Relaxed crystal structures

Zr2(PO4)2(SO4) (Pc), relaxed in r2SCAN+rVV10:
{"group": "Pc", "cell": {"a": 8.888, "b": 8.968, "c": 15.086, "beta": 125.22}, "sites": [["Zr", "2a", 0, 0.2124, 0], ["Zr", "2a", 0.2388, 0.2121, 0.7444], ["Zr", "2a", 0.5004, 0.2832, 0.5097], ["Zr", "2a", 0.7404, 0.2823, 0.2427], ["P", "2a", 0.1204, 0.1345, 0.4783], ["P", "2a", 0.3359, 0.3637, 0.9821], ["P", "2a", 0.6197, 0.3694, 0.7717], ["P", "2a", 0.8375, -0.001, 0.1199], ["S", "2a", 0.4108, 0.1378, 0.2707], ["S", "2a", 0.9091, 0.5003, 0.1294], ["O", "2a", 0.0081, 0.0958, 0.6976], ["O", "2a", 0.0705, 0.0315, 0.9531], ["O", "2a", 0.0775, 0.409, 0.6825], ["O", "2a", 0.1785, 0.3534, 0.996], ["O", "2a", 0.1867, 0.1685, 0.5946], ["O", "2a", 0.2363, 0.1733, 0.1678], ["O", "2a", 0.2752, 0.1651, 0.4642], ["O", "2a", 0.2968, 0.2558, 0.8924], ["O", "2a", 0.3517, 0.4776, 0.4511], ["O", "2a", 0.402, 0.0126, 0.8072], ["O", "2a", 0.4466, 0.2493, 0.3521], ["O", "2a", 0.4631, 0.3357, 0.7824], ["O", "2a", 0.5178, 0.3205, 0.0883], ["O", "2a", 0.5639, 0.1391, 0.2583], ["O", "2a", 0.5628, 0.3297, 0.6574], ["O", "2a", 0.6663, 0.0998, 0.5616], ["O", "2a", 0.6729, 0.466, 0.2949], ["O", "2a", 0.7467, 0.4086, 0.5544], ["O", "2a", 0.7862, 0.2717, 0.8522], ["O", "2a", 0.8197, 0.1167, 0.187], ["O", "2a", 0.8578, 0.0744, 0.0365], ["O", "2a", 0.8963, 0.4362, 0.215], ["O", "2a", 0.923, 0.3816, 0.0679], ["O", "2a", 0.9536, 0.2314, 0.3989]]}

Hf2(PO4)2(SO4) (Pc), relaxed in r2SCAN+rVV10:
{"group": "Pc", "cell": {"a": 8.822, "b": 8.907, "c": 14.982, "beta": 125.16}, "sites": [["Hf", "2a", 0, 0.213, 0], ["Hf", "2a", 0.2381, 0.212, 0.7436], ["Hf", "2a", 0.4996, 0.2834, 0.5092], ["Hf", "2a", 0.7398, 0.2826, 0.2421], ["P", "2a", 0.1194, 0.1343, 0.4773], ["P", "2a", 0.3352, 0.3635, 0.9812], ["P", "2a", 0.6198, 0.369, 0.7718], ["P", "2a", 0.8354, -0.0009, 0.1188], ["S", "2a", 0.4099, 0.1385, 0.2701], ["S", "2a", 0.9095, 0.5009, 0.1294], ["O", "2a", 0.0052, 0.0988, 0.6957], ["O", "2a", 0.0714, 0.033, 0.9529], ["O", "2a", 0.0812, 0.4108, 0.6827], ["O", "2a", 0.1785, 0.3552, 0.997], ["O", "2a", 0.1889, 0.1686, 0.5948], ["O", "2a", 0.233, 0.1759, 0.168], ["O", "2a", 0.2726, 0.1664, 0.4611], ["O", "2a", 0.2935, 0.2533, 0.8913], ["O", "2a", 0.3514, 0.4777, 0.4488], ["O", "2a", 0.4002, 0.013, 0.8064], ["O", "2a", 0.4501, 0.2502, 0.3531], ["O", "2a", 0.464, 0.3349, 0.7842], ["O", "2a", 0.5191, 0.3205, 0.0875], ["O", "2a", 0.5617, 0.1388, 0.2554], ["O", "2a", 0.5597, 0.3302, 0.6561], ["O", "2a", 0.661, 0.0976, 0.5605], ["O", "2a", 0.6728, 0.4653, 0.2953], ["O", "2a", 0.748, 0.4048, 0.5552], ["O", "2a", 0.7879, 0.2707, 0.8514], ["O", "2a", 0.8224, 0.1179, 0.1878], ["O", "2a", 0.8558, 0.0743, 0.0346], ["O", "2a", 0.8966, 0.4367, 0.2158], ["O", "2a", 0.919, 0.3812, 0.0659], ["O", "2a", 0.9501, 0.231, 0.3987]]}

Zr2(PO4)2(SeO4) (Pc), relaxed in r2SCAN+rVV10:
{"group": "Pc", "cell": {"a": 8.865, "b": 9.055, "c": 15.162, "beta": 125.29}, "sites": [["Zr", "2a", 0, 0.2092, 0], ["Zr", "2a", 0.2447, 0.217, 0.7468], ["Zr", "2a", 0.5006, 0.2795, 0.516], ["Zr", "2a", 0.7473, 0.2778, 0.243], ["P", "2a", 0.1198, 0.1347, 0.4803], ["P", "2a", 0.3446, 0.364, 0.9871], ["P", "2a", 0.6266, 0.3739, 0.7752], ["P", "2a", 0.839, -0.0033, 0.1196], ["Se", "2a", 0.41, 0.139, 0.2742], ["Se", "2a", 0.9185, 0.4979, 0.133], ["O", "2a", 0.0047, 0.1071, 0.6919], ["O", "2a", 0.0757, 0.0308, 0.9568], ["O", "2a", 0.1199, 0.4271, 0.6825], ["O", "2a", 0.2025, 0.342, 1.0134], ["O", "2a", 0.1972, 0.1671, 0.5982], ["O", "2a", 0.2007, 0.1795, 0.1729], ["O", "2a", 0.2661, 0.1683, 0.4593], ["O", "2a", 0.2871, 0.2663, 0.8895], ["O", "2a", 0.3531, 0.4752, 0.4596], ["O", "2a", 0.411, 0.0243, 0.821], ["O", "2a", 0.4769, 0.265, 0.3663], ["O", "2a", 0.4808, 0.3325, 0.7938], ["O", "2a", 0.5378, 0.319, 0.0847], ["O", "2a", 0.5534, 0.1324, 0.2391], ["O", "2a", 0.5589, 0.3288, 0.6604], ["O", "2a", 0.6591, 0.0909, 0.5672], ["O", "2a", 0.6674, 0.4604, 0.2903], ["O", "2a", 0.7559, 0.3817, 0.5625], ["O", "2a", 0.8034, 0.2841, 0.8524], ["O", "2a", 0.8417, 0.1175, 0.1921], ["O", "2a", 0.8528, 0.0648, 0.032], ["O", "2a", 0.9201, 0.4354, 0.2353], ["O", "2a", 0.8848, 0.3662, 0.0511], ["O", "2a", 0.9461, 0.226, 0.4029]]}

Sc2(SO4)2(SeO4) (Pc), relaxed in r2SCAN+rVV10:
{"group": "Pc", "cell": {"a": 8.643, "b": 8.968, "c": 14.792, "beta": 125.24}, "sites": [["Sc", "2a", 0, 0.2106, 0], ["Sc", "2a", 0.2476, 0.2175, 0.7415], ["Sc", "2a", 0.5057, 0.2846, 0.5095], ["Sc", "2a", 0.7494, 0.2805, 0.2391], ["S", "2a", 0.1208, 0.1303, 0.4734], ["S", "2a", 0.343, 0.366, 0.9808], ["S", "2a", 0.6305, 0.3725, 0.7725], ["S", "2a", 0.8351, -0.0055, 0.1163], ["Se", "2a", 0.4111, 0.1353, 0.2685], ["Se", "2a", 0.9261, 0.4969, 0.1301], ["O", "2a", -0.0051, 0.1094, 0.6843], ["O", "2a", 0.0714, 0.0286, 0.9462], ["O", "2a", 0.1305, 0.4266, 0.6764], ["O", "2a", 0.2142, 0.3481, 0.0153], ["O", "2a", 0.206, 0.1553, 0.5916], ["O", "2a", 0.193, 0.1754, 0.1675], ["O", "2a", 0.2576, 0.1677, 0.448], ["O", "2a", 0.2814, 0.2632, 0.8882], ["O", "2a", 0.338, 0.4797, 0.4457], ["O", "2a", 0.4156, 0.0295, 0.8171], ["O", "2a", 0.4847, 0.2617, 0.3641], ["O", "2a", 0.5017, 0.3328, 0.8032], ["O", "2a", 0.5395, 0.3297, 0.0736], ["O", "2a", 0.5493, 0.1349, 0.2263], ["O", "2a", 0.5378, 0.3396, 0.6544], ["O", "2a", 0.6546, 0.0832, 0.5711], ["O", "2a", 0.675, 0.4671, 0.2928], ["O", "2a", 0.761, 0.3774, 0.5666], ["O", "2a", 0.8054, 0.2824, 0.8376], ["O", "2a", 0.853, 0.1163, 0.1888], ["O", "2a", 0.8386, 0.0538, 0.0244], ["O", "2a", 0.9329, 0.4272, 0.2346], ["O", "2a", 0.8775, 0.3704, 0.0382], ["O", "2a", 0.9498, 0.2234, 0.4059]]}

Ti2(PO4)2(SO4) (Pc), relaxed in r2SCAN+rVV10:
{"group": "Pc", "cell": {"a": 8.409, "b": 8.563, "c": 14.32, "beta": 125.07}, "sites": [["Ti", "2a", 0, 0.2153, 0], ["Ti", "2a", 0.2399, 0.2143, 0.7446], ["Ti", "2a", 0.4963, 0.2797, 0.5081], ["Ti", "2a", 0.741, 0.2805, 0.2406], ["P", "2a", 0.1192, 0.1324, 0.4773], ["P", "2a", 0.3379, 0.3656, 0.982], ["P", "2a", 0.621, 0.3702, 0.772], ["P", "2a", 0.8336, -0.0002, 0.1162], ["S", "2a", 0.4079, 0.1368, 0.2697], ["S", "2a", 0.913, 0.5018, 0.1309], ["O", "2a", 0.007, 0.1091, 0.6915], ["O", "2a", 0.0806, 0.0446, 0.9569], ["O", "2a", 0.1004, 0.4181, 0.6817], ["O", "2a", 0.1873, 0.3576, 1.0101], ["O", "2a", 0.2036, 0.1708, 0.601], ["O", "2a", 0.2127, 0.1777, 0.1715], ["O", "2a", 0.268, 0.1687, 0.4507], ["O", "2a", 0.2766, 0.2516, 0.8844], ["O", "2a", 0.352, 0.4702, 0.4459], ["O", "2a", 0.4041, 0.0203, 0.811], ["O", "2a", 0.4713, 0.2525, 0.3604], ["O", "2a", 0.4715, 0.3305, 0.7957], ["O", "2a", 0.5386, 0.3181, 0.0858], ["O", "2a", 0.5492, 0.1351, 0.2395], ["O", "2a", 0.5444, 0.3265, 0.6493], ["O", "2a", 0.6451, 0.0918, 0.5614], ["O", "2a", 0.6675, 0.4555, 0.2912], ["O", "2a", 0.7516, 0.3902, 0.5606], ["O", "2a", 0.8059, 0.2731, 0.8512], ["O", "2a", 0.8403, 0.1239, 0.1956], ["O", "2a", 0.8463, 0.0736, 0.0236], ["O", "2a", 0.9083, 0.4377, 0.2254], ["O", "2a", 0.8992, 0.3766, 0.0567], ["O", "2a", 0.9345, 0.2271, 0.3975]]}

Zr2(AsO4)2(SO4) (Pc), relaxed in r2SCAN+rVV10:
{"group": "Pc", "cell": {"a": 8.964, "b": 9.16, "c": 15.283, "beta": 124.72}, "sites": [["Zr", "2a", 0, 0.226, 0], ["Zr", "2a", 0.2303, 0.2129, 0.7365], ["Zr", "2a", 0.4909, 0.2824, 0.4976], ["Zr", "2a", 0.7295, 0.2786, 0.2353], ["As", "2a", 0.1125, 0.1309, 0.4705], ["As", "2a", 0.3349, 0.3616, 0.975], ["As", "2a", 0.6148, 0.369, 0.7657], ["As", "2a", 0.8209, 0.0042, 0.1076], ["S", "2a", 0.3941, 0.1387, 0.2595], ["S", "2a", 0.904, 0.5051, 0.1275], ["O", "2a", -0.0051, 0.1107, 0.677], ["O", "2a", 0.0855, 0.0513, 0.9601], ["O", "2a", 0.0765, 0.4137, 0.6809], ["O", "2a", 0.1902, 0.3663, 1.0116], ["O", "2a", 0.2049, 0.1807, 0.5965], ["O", "2a", 0.2113, 0.1818, 0.1697], ["O", "2a", 0.2554, 0.1747, 0.4371], ["O", "2a", 0.2612, 0.2396, 0.8774], ["O", "2a", 0.3525, 0.4743, 0.4337], ["O", "2a", 0.3875, 0.0109, 0.7928], ["O", "2a", 0.458, 0.2412, 0.3482], ["O", "2a", 0.4659, 0.3259, 0.7936], ["O", "2a", 0.5407, 0.31, 0.078], ["O", "2a", 0.5235, 0.1431, 0.2285], ["O", "2a", 0.536, 0.3285, 0.6395], ["O", "2a", 0.6274, 0.0888, 0.5488], ["O", "2a", 0.6554, 0.4518, 0.2851], ["O", "2a", 0.7503, 0.3963, 0.5589], ["O", "2a", 0.8089, 0.2775, 0.8474], ["O", "2a", 0.839, 0.1195, 0.1978], ["O", "2a", 0.8342, 0.0906, 0.016], ["O", "2a", 0.888, 0.4384, 0.21], ["O", "2a", 0.9067, 0.3915, 0.0601], ["O", "2a", 0.9164, 0.2206, 0.3917]]}

Hf2(PO4)2(SeO4) (Pc), relaxed in r2SCAN+rVV10:
{"group": "Pc", "cell": {"a": 8.808, "b": 9.001, "c": 15.063, "beta": 125.26}, "sites": [["Hf", "2a", 0, 0.2091, 0], ["Hf", "2a", 0.2441, 0.2168, 0.7461], ["Hf", "2a", 0.4999, 0.28, 0.5155], ["Hf", "2a", 0.7466, 0.2784, 0.2426], ["P", "2a", 0.1193, 0.1345, 0.4795], ["P", "2a", 0.3436, 0.3639, 0.9863], ["P", "2a", 0.6267, 0.3734, 0.7752], ["P", "2a", 0.8376, -0.0034, 0.119], ["Se", "2a", 0.4095, 0.1393, 0.2738], ["Se", "2a", 0.9181, 0.4982, 0.1326], ["O", "2a", 0.0037, 0.1082, 0.6913], ["O", "2a", 0.0753, 0.0318, 0.9559], ["O", "2a", 0.1207, 0.4262, 0.6824], ["O", "2a", 0.2018, 0.3426, 0.0138], ["O", "2a", 0.1981, 0.1668, 0.5983], ["O", "2a", 0.1988, 0.1806, 0.1724], ["O", "2a", 0.2655, 0.1686, 0.4577], ["O", "2a", 0.285, 0.2647, 0.8887], ["O", "2a", 0.3516, 0.4747, 0.4577], ["O", "2a", 0.4101, 0.0252, 0.8204], ["O", "2a", 0.4773, 0.2657, 0.3666], ["O", "2a", 0.4807, 0.3319, 0.7946], ["O", "2a", 0.5385, 0.3197, 0.0843], ["O", "2a", 0.5536, 0.1329, 0.2382], ["O", "2a", 0.5572, 0.3293, 0.6594], ["O", "2a", 0.6562, 0.0906, 0.5664], ["O", "2a", 0.668, 0.46, 0.291], ["O", "2a", 0.7546, 0.3808, 0.5617], ["O", "2a", 0.8041, 0.2825, 0.852], ["O", "2a", 0.8417, 0.1182, 0.1922], ["O", "2a", 0.8515, 0.065, 0.0308], ["O", "2a", 0.9201, 0.4347, 0.2355], ["O", "2a", 0.8843, 0.3666, 0.0497], ["O", "2a", 0.9444, 0.2266, 0.4023]]}
